Relaxed surfaces of Zr2GaC (P63/mmc)

Miller indices refer to the conventional cell with roughly a = 3.3 Å, c = 14.3 Å. A slab's termination, or an adsorbate's site, needn't be the most stable one. Unless it was free, the lattice is the bulk crystal's, which may come from another functional.

A (10-10) slab with H added as an adsorbate (C12Ga12HZr24), relaxed in r2SCAN with the first 26 atoms held:
49
Lattice="6.6642 0 0 0 14.1503 0 0 0 24.6189" pbc="T T F"
Ga 1.666 3.538 7.241
Ga 4.998 3.538 7.241
Zr 0 1.282 7.373
Zr 3.332 1.282 7.373
Zr 0 5.793 7.373
Zr 3.332 5.793 7.373
C 1.666 7.121 8.139
C 4.998 7.121 8.139
C 1.666 14.104 8.139
C 4.998 14.104 8.139
Zr 0 8.331 9.16
Zr 3.332 8.331 9.16
Zr 0 12.895 9.16
Zr 3.332 12.895 9.16
Ga 0 3.538 9.414
Ga 3.332 3.538 9.414
Zr 1.666 1.266 10.104
Zr 4.998 1.266 10.104
Zr 1.666 5.809 10.104
Zr 4.998 5.809 10.104
Ga 1.666 10.613 10.148
Ga 4.998 10.613 10.148
C 0 0 11.059
C 3.332 0 11.059
C 0 7.075 11.059
C 3.332 7.075 11.059
Ga 1.683 3.529 11.95
Ga 4.982 3.529 11.95
Zr 1.671 8.328 12.017
Zr 4.994 8.328 12.017
Zr 1.666 12.887 12.009
Zr 4.998 12.887 12.009
Ga 0 10.604 12.501
Ga 3.332 10.603 12.555
Zr 0 5.809 12.941
Zr 0 1.247 12.959
Zr 3.332 1.242 12.965
Zr 3.332 5.811 12.957
C 1.666 0.035 13.992
C 4.998 0.035 13.992
C 1.673 7.023 13.967
C 4.991 7.023 13.967
Ga 1.644 10.588 14.622
Ga 5.02 10.588 14.622
Zr 3.332 12.838 14.713
Zr 0 12.866 14.729
Zr 3.332 8.315 14.773
Zr 0 8.263 14.873
H 0 7.916 16.761

A (10-10) slab with N added as an adsorbate (C12Ga12NZr24), relaxed in r2SCAN with the first 26 atoms held:
49
Lattice="6.6642 0 0 0 14.1503 0 0 0 24.6189" pbc="T T F"
Ga 1.666 3.538 7.241
Ga 4.998 3.538 7.241
Zr 0 1.282 7.373
Zr 3.332 1.282 7.373
Zr 0 5.793 7.373
Zr 3.332 5.793 7.373
C 1.666 7.121 8.139
C 4.998 7.121 8.139
C 1.666 14.104 8.139
C 4.998 14.104 8.139
Zr 0 8.331 9.16
Zr 3.332 8.331 9.16
Zr 0 12.895 9.16
Zr 3.332 12.895 9.16
Ga 0 3.538 9.414
Ga 3.332 3.538 9.414
Zr 1.666 1.266 10.104
Zr 4.998 1.266 10.104
Zr 1.666 5.809 10.104
Zr 4.998 5.809 10.104
Ga 1.666 10.613 10.148
Ga 4.998 10.613 10.148
C 0 0 11.059
C 3.332 0 11.059
C 0 7.075 11.059
C 3.332 7.075 11.059
Ga 4.998 3.529 11.927
Ga 1.666 3.537 11.957
Zr 1.666 8.323 11.959
Zr 4.998 12.845 12.027
Zr 1.666 12.902 11.992
Zr 4.998 8.371 12.057
Zr 3.341 1.246 12.95
Zr 6.655 1.246 12.95
Ga 0.205 10.605 12.927
Ga 3.127 10.605 12.927
Zr 3.348 5.826 12.955
Zr 6.648 5.826 12.955
C 1.666 7.046 13.856
C 1.666 0.013 13.952
C 4.998 0.052 13.999
C 4.998 6.982 13.983
Ga 4.998 10.614 14.814
Zr 0.004 12.9 14.763
Zr 3.328 12.9 14.763
Zr 0.102 8.345 14.859
Zr 3.23 8.345 14.859
Ga 1.666 10.795 15.809
N 1.666 8.933 16.077
